Relaxed structures: Fm-3m SrF2(110) on P-4m2 AlInP2(100) [zincblende (110)]

3 cells of SrF2(110) on 3 of AlInP2(100), with [1-1-2] along [011]; the film is strained by −1.5% and −2.0% in the plane and +1.6% along its normal. The learned potential PET-MAD placed the film on the substrate, for up to three pairs of terminations. DFT then relaxed up to 6 Å on each side of the interface, with the rest of the substrate held and the rest of the film rigid, and the same atoms of each slab alone.

The interface (15 Al, 54 F, 15 In, 30 P and 27 Sr atoms), relaxed in r2SCAN+rVV10:
141
Lattice="3.9996 5.688 0 -7.9992 5.688 0 0 0 51.2" pbc="T T F"
P -2.005 3.938 6.781
P 1.995 3.938 6.781
P -2.005 9.625 6.781
In -4.005 5.266 7.363
In -0.006 5.266 7.363
In -4.005 10.954 7.363
P 0 1.528 8.919
Al -1.999 2.82 8.869
P -4 7.216 8.919
P 0 7.216 8.919
Al -5.999 8.508 8.869
Al -1.999 8.508 8.869
P -1.998 4.105 10.912
P 2.001 4.105 10.912
P -1.999 9.793 10.912
In -3.997 5.67 10.959
In 0.002 5.67 10.959
In -3.997 11.358 10.959
P 0 1.55 12.927
Al -2 2.844 12.927
Al 2 2.844 12.927
P -4 7.238 12.927
P 0 7.238 12.927
Al -2 8.532 12.927
In 0 0 14.927
P -2 4.138 14.927
P 2 4.138 14.927
In -4 5.688 14.927
In 0 5.688 14.927
P -2 9.826 14.927
P 0 1.55 16.927
Al -2 2.844 16.927
Al 2 2.844 16.927
P -4 7.238 16.927
P 0 7.238 16.927
Al -2 8.532 16.927
In 0 0 18.926
P -2 4.138 18.926
P 2 4.138 18.926
In -4 5.688 18.926
In 0 5.688 18.926
P -2 9.826 18.926
P -0.005 1.53 20.946
Al -2.01 2.819 20.883
Al 1.993 2.843 20.927
Al -2 8.522 20.903
P -4.004 7.222 20.956
P -0.008 7.195 20.982
P 1.999 4.102 22.942
P -2.023 4.159 22.852
P -2.027 9.883 22.875
In -4.013 5.72 23.024
In 3.941 5.722 23.014
In 0.015 5.659 23.059
Al -2.047 2.442 24.419
Al -1.991 8.183 24.467
Al -5.985 8.428 24.908
P -0.044 1.476 25.12
P -3.966 7.13 25.129
P -0.029 7.139 25.177
F 2.229 3.766 26.268
Sr -3.966 10.5 27.748
F -3.212 4.045 27.829
Sr -2.427 6.323 27.809
F -2.333 8.738 27.901
F 0.905 1.356 28.009
Sr -1.19 2.682 28.016
F -0.549 4.957 27.954
F 2.155 6.13 28.091
F -3.935 6.095 29.743
Sr -4.66 3.627 29.771
F -5.176 9.683 29.783
F -6.642 5.067 29.916
Sr 0.763 5.52 29.906
F -1.269 6.925 29.889
F -2.621 2.259 29.987
Sr -5.974 7.405 30.039
F 0.062 3.154 30.053
F -3.357 4.145 31.931
Sr -2.609 6.474 31.949
F -1.93 8.839 31.944
F 0.706 1.246 32.024
Sr -1.33 2.696 32.014
F -0.615 5.064 32.001
F 2.05 5.965 31.98
F -4.625 7.88 32.019
Sr -3.943 10.244 31.964
F -2.615 2.208 34.047
F 0.019 3.147 34.046
Sr -4.631 3.625 34.047
F 2.718 4.104 34.047
F -6.647 5.043 34.046
Sr 0.702 5.521 34.047
F -3.948 6 34.047
F -1.314 6.939 34.046
Sr -5.964 7.417 34.047
F 0.718 1.26 36.121
Sr -1.298 2.677 36.121
F -3.314 4.095 36.121
F -0.615 5.052 36.121
F 2.019 5.991 36.121
Sr -2.631 6.469 36.121
F -4.647 7.887 36.121
F -1.948 8.844 36.121
Sr -3.964 10.261 36.121
F -2.615 2.208 38.195
F 0.019 3.147 38.195
Sr -4.631 3.625 38.196
F 2.718 4.104 38.195
F -6.647 5.043 38.195
Sr 0.702 5.521 38.196
F -3.948 6 38.195
F -1.314 6.939 38.195
Sr -5.964 7.417 38.196
Sr -1.298 2.677 40.249
Sr -2.631 6.469 40.249
Sr -3.964 10.261 40.249
F 0.725 1.26 40.28
F -3.316 4.093 40.281
F -0.608 5.052 40.28
F 2.017 5.989 40.281
F -4.649 7.885 40.281
F -1.942 8.844 40.28
F -2.615 2.204 42.319
F 0.019 3.144 42.318
F 2.718 4.1 42.319
F -6.646 5.04 42.318
F -3.948 5.996 42.319
F -1.314 6.936 42.318
Sr -4.631 3.622 42.399
Sr 0.702 5.518 42.399
Sr -5.964 7.414 42.399
Sr -1.297 2.672 44.27
Sr -2.63 6.464 44.27
Sr -3.963 10.255 44.27
F 0.654 1.229 44.401
F -3.242 4.116 44.403
F -0.679 5.021 44.401
F 2.091 6.012 44.403
F -4.575 7.908 44.403
F -2.012 8.813 44.401

The strained slab of Fm-3m SrF2(110) alone (54 F and 27 Sr atoms), relaxed in r2SCAN+rVV10:
81
Lattice="3.9996 5.688 0 -7.9992 5.688 0 0 0 30.24" pbc="T T F"
F 0.638 1.231 6.839
F -3.259 4.118 6.838
F -0.696 5.023 6.837
F 2.073 6.014 6.839
F -4.592 7.911 6.838
F -2.029 8.815 6.838
Sr -1.312 2.674 6.972
Sr -2.646 6.466 6.972
Sr -3.98 10.258 6.972
Sr -4.647 3.625 8.839
Sr 0.686 5.52 8.84
Sr -5.98 7.416 8.841
F -2.63 2.206 8.922
F 0.005 3.147 8.922
F 2.702 4.102 8.921
F -6.661 5.043 8.923
F -3.964 5.999 8.921
F -1.328 6.939 8.922
F 0.706 1.262 10.962
Sr -1.315 2.678 10.993
F -3.333 4.096 10.962
F -0.627 5.053 10.963
F 1.999 5.991 10.962
Sr -2.647 6.47 10.993
F -4.667 7.886 10.963
F -1.96 8.844 10.964
Sr -3.981 10.262 10.993
F -2.631 2.21 13.046
F 0.002 3.149 13.046
Sr -4.647 3.627 13.046
F 2.702 4.106 13.046
F -6.664 5.045 13.046
Sr 0.685 5.523 13.046
F -3.964 6.002 13.046
F -1.331 6.941 13.046
Sr -5.981 7.419 13.046
F 0.702 1.262 15.12
Sr -1.314 2.679 15.121
F -3.331 4.097 15.12
F -0.631 5.054 15.12
F 2.002 5.993 15.12
Sr -2.648 6.471 15.121
F -4.664 7.889 15.12
F -1.964 8.846 15.12
Sr -3.981 10.263 15.121
F -2.631 2.21 17.195
F 0.002 3.149 17.195
Sr -4.647 3.627 17.195
F 2.702 4.106 17.195
F -6.664 5.045 17.195
Sr 0.685 5.523 17.195
F -3.964 6.002 17.195
F -1.331 6.941 17.195
Sr -5.981 7.419 17.195
Sr -1.315 2.679 19.248
Sr -2.648 6.471 19.248
Sr -3.981 10.263 19.248
F 0.708 1.262 19.279
F -3.333 4.095 19.28
F -0.625 5.054 19.279
F 2 5.991 19.28
F -4.666 7.887 19.28
F -1.958 8.846 19.279
F -2.631 2.206 21.319
F 0.003 3.146 21.318
F 2.702 4.102 21.319
F -6.663 5.042 21.318
F -3.964 5.998 21.319
F -1.33 6.938 21.318
Sr -4.647 3.624 21.398
Sr 0.685 5.52 21.398
Sr -5.981 7.416 21.398
Sr -1.314 2.673 23.27
Sr -2.647 6.465 23.27
Sr -3.98 10.257 23.27
F 0.638 1.231 23.401
F -3.258 4.118 23.403
F -0.695 5.023 23.401
F 2.074 6.014 23.403
F -4.592 7.91 23.403
F -2.029 8.815 23.401

The interface (15 Al, 54 F, 15 In, 30 P and 27 Sr atoms), relaxed in r2SCAN+rVV10:
141
Lattice="3.9996 5.688 0 -7.9992 5.688 0 0 0 51.2" pbc="T T F"
P -0.003 1.447 6.756
P -4.002 7.135 6.756
P -0.003 7.135 6.756
Al -2.002 2.474 7.431
Al -6.002 8.162 7.431
Al -2.002 8.162 7.431
In 0.002 0.021 8.881
In -3.998 5.709 8.881
In 0.002 5.709 8.881
P -2 4.163 9.049
P 2 4.163 9.049
P -2 9.851 9.049
P 0.001 1.526 10.968
Al -1.999 2.829 11.026
P -3.999 7.214 10.968
P 0.001 7.214 10.968
Al -5.998 8.517 11.026
Al -1.998 8.517 11.026
In 0 0 12.997
P -2 4.138 12.997
P 2 4.138 12.997
In -4 5.688 12.997
In 0 5.688 12.997
P -2 9.826 12.997
P 0 1.55 14.997
Al -2 2.844 14.997
Al 2 2.844 14.997
P -4 7.238 14.997
P 0 7.238 14.997
Al -2 8.532 14.997
In 0 0 16.997
P -2 4.138 16.997
P 2 4.138 16.997
In -4 5.688 16.997
In 0 5.688 16.997
P -2 9.826 16.997
P 0 1.55 18.997
Al -2 2.844 18.997
Al 2 2.844 18.997
P -4 7.238 18.997
P 0 7.238 18.997
Al -2 8.532 18.997
P -2.012 4.114 21.011
P 1.991 4.134 20.992
In -3.988 5.711 21.014
In -0.019 5.683 21
P -1.983 9.829 20.999
In -3.993 11.364 20.977
P 0.007 1.543 23.005
Al -2.015 2.819 23.032
Al 1.99 2.865 23.015
P -0.026 7.223 23.024
P -3.978 7.293 23.022
Al -1.971 8.591 23.049
In -3.993 10.996 24.602
In -3.885 5.485 24.75
In -0.128 5.462 24.812
P -2.015 3.878 25.099
P 1.948 4.015 25.065
P -1.937 9.735 25.124
F -3.543 6.252 26.749
F -0.263 6.457 26.79
Sr -3.964 3.174 27.623
Sr -5.361 7.275 27.883
F 0.671 2.89 27.998
Sr 1.492 5.135 27.979
F -4.506 9.531 27.982
F -2.129 1.77 28.122
F -5.385 4.932 28.38
F -1.194 8.305 29.745
F -2.733 3.858 29.776
Sr -0.676 2.384 29.902
F 0.007 4.845 29.898
F -3.955 7.542 29.891
Sr -3.168 9.965 29.89
F 2.758 5.64 30.018
Sr -2.035 6.113 29.973
F -6.652 6.71 29.971
Sr -3.975 3.287 31.931
F -1.979 1.914 31.98
F 0.668 2.87 31.989
F -5.942 4.707 31.981
Sr 1.385 5.207 31.987
F -3.291 5.664 31.98
F -0.685 6.613 31.972
Sr -5.315 7.118 31.974
F -4.582 9.455 31.977
Sr -0.636 2.36 34.041
F -2.652 3.777 34.041
F 0.048 4.735 34.041
F 2.681 5.674 34.041
Sr -1.969 6.152 34.041
F -6.618 6.63 34.041
F -3.985 7.569 34.041
F -1.286 8.527 34.041
Sr -3.302 9.944 34.041
F -1.952 1.891 36.115
F 0.681 2.83 36.115
Sr -3.969 3.308 36.116
F -5.985 4.726 36.115
Sr 1.364 5.204 36.116
F -3.285 5.683 36.115
F -0.652 6.622 36.115
Sr -5.302 7.1 36.116
F -4.619 9.475 36.115
Sr -0.636 2.36 38.19
F -2.652 3.777 38.19
F 0.048 4.735 38.19
F 2.681 5.674 38.19
Sr -1.969 6.152 38.19
F -6.618 6.63 38.19
F -3.985 7.569 38.19
F -1.286 8.527 38.19
Sr -3.302 9.944 38.19
Sr -3.969 3.308 40.243
Sr 1.364 5.204 40.243
Sr -5.302 7.1 40.243
F -1.946 1.89 40.275
F 0.679 2.828 40.276
F -5.987 4.724 40.276
F -3.279 5.682 40.275
F -0.654 6.62 40.276
F -4.612 9.474 40.275
F -2.651 3.774 42.313
F 0.047 4.73 42.314
F 2.682 5.67 42.313
F -6.619 6.626 42.314
F -3.984 7.566 42.313
F -1.286 8.522 42.314
Sr -0.636 2.356 42.393
Sr -1.969 6.148 42.393
Sr -3.302 9.94 42.393
Sr -3.968 3.302 44.265
Sr 1.365 5.198 44.265
Sr -5.301 7.094 44.265
F -2.017 1.859 44.396
F 0.753 2.851 44.398
F -5.913 4.747 44.398
F -3.35 5.652 44.396
F -0.58 6.643 44.398
F -4.683 9.443 44.396
